Relaxed structures from a DFT study of C2H4 adsorbed on a free monolayer of MoS2, with one top S in 16 missing

They can include metastable forms and reference structures, such as a clean host or a free molecule. Learned potentials proposed many of the starting structures, and made any amorphous part.

A slab (C2H4Mo16S31), relaxed in r2SCAN+rVV10 with the first atom held:
53
Lattice="12.6927 0 0 -6.3464 10.9922 0 0 0 24" pbc="T T F"
S 1.587 0.916 5.052
S -3.195 9.2 5.049
S 6.331 9.178 4.999
S 4.748 0.936 5.1
S 7.914 0.936 5.1
S 11.075 0.916 5.052
S -0.016 3.679 5.076
S 3.167 3.675 5.09
S 6.331 3.677 5.1
S 9.494 3.677 5.09
S -1.605 6.431 5.076
S 1.573 6.43 5.076
S 4.767 6.424 5.051
S 7.894 6.425 5.051
S -0.014 9.188 5.089
S 3.166 9.2 5.052
Mo -0.015 1.818 6.607
Mo 3.152 1.838 6.645
Mo 9.508 1.84 6.644
Mo -1.607 4.595 6.633
Mo 1.576 4.595 6.633
Mo 4.751 4.606 6.643
Mo 7.91 4.609 6.644
Mo -3.216 7.362 6.607
Mo -0.015 7.351 6.632
Mo 3.185 7.361 6.607
Mo 6.33 7.402 6.568
Mo -4.823 10.065 6.566
Mo -1.613 10.094 6.641
Mo 1.584 10.094 6.644
Mo 4.794 10.065 6.568
Mo 6.331 1.849 6.66
S 1.524 0.858 8.162
S 4.733 0.926 8.208
S 7.928 0.927 8.208
S 11.136 0.863 8.16
S -0.015 3.659 8.172
S 3.154 3.683 8.197
S 6.331 3.694 8.208
S 9.507 3.685 8.197
S -1.622 6.442 8.172
S 1.59 6.441 8.172
S 4.783 6.503 8.16
S 7.876 6.508 8.162
S -3.272 9.176 8.158
S -0.016 9.173 8.196
S 3.244 9.174 8.162
H 5.69 8.175 10.542
H 5.647 10.018 10.45
C 6.218 9.117 10.645
C -5.197 9.164 10.995
H -4.67 10.106 11.098
H -4.627 8.263 11.191

A slab (C2H4Mo16S31), relaxed in r2SCAN+rVV10 with the first atom held:
53
Lattice="12.6927 0 0 -6.3464 10.9922 0 0 0 24" pbc="T T F"
S 1.587 0.916 5.052
S -3.196 9.201 5.049
S 6.33 9.178 4.999
S 4.747 0.937 5.101
S 7.912 0.936 5.101
S 11.074 0.917 5.051
S -0.016 3.68 5.077
S 3.167 3.676 5.092
S 6.33 3.678 5.101
S 9.494 3.677 5.09
S -1.605 6.432 5.077
S 1.573 6.431 5.078
S 4.766 6.425 5.052
S 7.893 6.426 5.051
S -0.015 9.189 5.09
S 3.164 9.201 5.052
Mo -0.016 1.818 6.607
Mo 3.151 1.838 6.646
Mo 9.508 1.84 6.643
Mo -1.607 4.596 6.633
Mo 1.575 4.595 6.634
Mo 4.75 4.607 6.645
Mo 7.91 4.609 6.644
Mo -3.217 7.363 6.607
Mo -0.016 7.352 6.633
Mo 3.184 7.363 6.608
Mo 6.33 7.403 6.568
Mo -4.823 10.065 6.567
Mo -1.614 10.095 6.643
Mo 1.583 10.095 6.645
Mo 4.793 10.066 6.568
Mo 6.33 1.85 6.661
S 1.524 0.858 8.164
S 4.732 0.926 8.21
S 7.928 0.928 8.209
S 11.134 0.864 8.159
S -0.016 3.659 8.173
S 3.154 3.683 8.198
S 6.331 3.695 8.209
S 9.507 3.685 8.197
S -1.623 6.442 8.172
S 1.59 6.442 8.173
S 4.784 6.506 8.162
S 7.876 6.507 8.161
S -3.273 9.176 8.159
S -0.016 9.174 8.197
S 3.244 9.175 8.163
H 5.538 8.483 10.457
H 5.88 10.294 10.547
C 6.245 9.279 10.662
C -5.203 9.026 11.041
H 7.854 8.011 11.161
H -4.497 9.824 11.249

A slab (C2H4Mo16S31), relaxed in r2SCAN+rVV10 with the first atom held:
53
Lattice="12.6927 0 0 -6.3464 10.9922 0 0 0 24" pbc="T T F"
S 1.587 0.916 5.052
S 6.33 9.178 5.001
S 4.747 0.937 5.101
S 7.912 0.937 5.1
S 11.074 0.916 5.05
S -0.017 3.679 5.073
S 3.168 3.676 5.089
S 6.329 3.678 5.101
S 9.492 3.676 5.089
S -1.606 6.431 5.073
S 1.574 6.433 5.074
S 4.765 6.427 5.053
S 7.892 6.426 5.051
S -3.197 9.201 5.051
S -0.017 9.191 5.089
S 3.164 9.199 5.051
Mo -0.016 1.819 6.605
Mo 3.152 1.839 6.644
Mo 9.508 1.839 6.644
Mo -1.608 4.596 6.631
Mo 1.574 4.595 6.629
Mo 4.75 4.609 6.644
Mo 7.909 4.608 6.644
Mo -3.217 7.362 6.606
Mo -0.017 7.352 6.629
Mo 3.183 7.362 6.611
Mo 6.329 7.402 6.569
Mo -4.824 10.066 6.569
Mo -1.615 10.095 6.644
Mo 1.583 10.095 6.643
Mo 4.791 10.067 6.567
Mo 6.33 1.85 6.66
S 1.524 0.863 8.162
S 4.732 0.928 8.209
S 7.928 0.927 8.208
S 11.136 0.863 8.161
S -0.016 3.66 8.17
S 3.151 3.686 8.197
S 6.33 3.695 8.209
S 9.507 3.685 8.196
S -1.622 6.441 8.17
S 1.585 6.439 8.168
S 4.784 6.507 8.163
S 7.878 6.506 8.162
S -3.275 9.174 8.162
S -0.016 9.173 8.196
S 3.243 9.177 8.161
H 1.588 7.95 10.943
H 2.885 5.855 10.983
C 3.3 6.788 11.348
C 2.602 7.916 11.326
H 4.313 6.753 11.73
H 3.015 8.849 11.69

A slab (C2H4Mo16S31), relaxed in r2SCAN+rVV10 with the first atom held:
53
Lattice="12.6927 0 0 -6.3464 10.9922 0 0 0 24" pbc="T T F"
S 1.587 0.916 5.052
S 6.331 9.178 5.005
S 4.75 0.936 5.102
S 7.913 0.936 5.102
S 11.076 0.915 5.052
S -0.015 3.68 5.076
S 3.169 3.678 5.091
S 6.331 3.677 5.104
S 9.493 3.678 5.09
S -1.605 6.432 5.075
S 1.575 6.432 5.076
S 4.768 6.426 5.055
S 7.894 6.426 5.055
S -3.195 9.202 5.054
S -0.015 9.191 5.091
S 3.165 9.201 5.055
Mo -0.015 1.819 6.607
Mo 3.153 1.84 6.643
Mo 9.511 1.84 6.642
Mo -1.606 4.596 6.632
Mo 1.576 4.596 6.633
Mo 4.751 4.608 6.648
Mo 7.911 4.608 6.647
Mo -3.215 7.362 6.609
Mo -0.015 7.351 6.63
Mo 3.185 7.362 6.61
Mo 6.331 7.402 6.573
Mo -4.822 10.067 6.572
Mo -1.613 10.095 6.648
Mo 1.583 10.095 6.648
Mo 4.792 10.067 6.572
Mo 6.331 1.849 6.664
S 1.526 0.864 8.163
S 4.731 0.929 8.21
S 7.933 0.93 8.208
S 11.137 0.864 8.163
S -0.015 3.66 8.172
S 3.153 3.683 8.198
S 6.331 3.694 8.213
S 9.51 3.684 8.197
S -1.62 6.441 8.172
S 1.589 6.441 8.173
S 4.783 6.506 8.165
S 7.88 6.506 8.165
S -3.273 9.174 8.165
S -0.016 9.169 8.197
S 3.242 9.175 8.166
H 6.603 1.514 11.004
H 1.51 10.386 10.976
C 6.186 0.601 11.415
C 0.514 10.452 11.4
H 5.189 0.668 11.836
H 0.099 9.538 11.808
